Relaxed crystal structures

ZrSb2 (I4/mcm), relaxed in PBEsol:
{"group": "I4/mcm", "cell": {"a": 6.783, "c": 6.135}, "sites": [["Zr", "4a", 0, 0, 0.25], ["Sb", "8h", 0.1484, 0.6484, 0]]}

ZrBi2 (I4/mcm), relaxed in r2SCAN:
{"group": "I4/mcm", "cell": {"a": 7.122, "c": 6.32}, "sites": [["Zr", "4a", 0, 0, 0.25], ["Bi", "8h", 0.1518, 0.6518, 0]]}

ZrPb2 (I4/mcm), relaxed in r2SCAN:
{"group": "I4/mcm", "cell": {"a": 7.409, "c": 6.183}, "sites": [["Zr", "4a", 0, 0, 0.25], ["Pb", "8h", 0.1946, 0.6946, 0]]}

ZrSn2 (I4/mcm), relaxed in r2SCAN:
{"group": "I4/mcm", "cell": {"a": 7.243, "c": 6.144}, "sites": [["Zr", "4a", 0, 0, 0.25], ["Sn", "8h", 0.2077, 0.7077, 0]]}

ZrTl2 (P4/mmm), relaxed in r2SCAN:
{"group": "P4/mmm", "cell": {"a": 5.294, "c": 3.121}, "sites": [["Zr", "1a", 0, 0, 0], ["Tl", "2e", 0, 0.5, 0.5]]}

ZrHg2 (P4/mmm), relaxed in r2SCAN:
{"group": "P4/mmm", "cell": {"a": 4.986, "c": 3.236}, "sites": [["Zr", "1a", 0, 0, 0], ["Hg", "2e", 0, 0.5, 0.5]]}
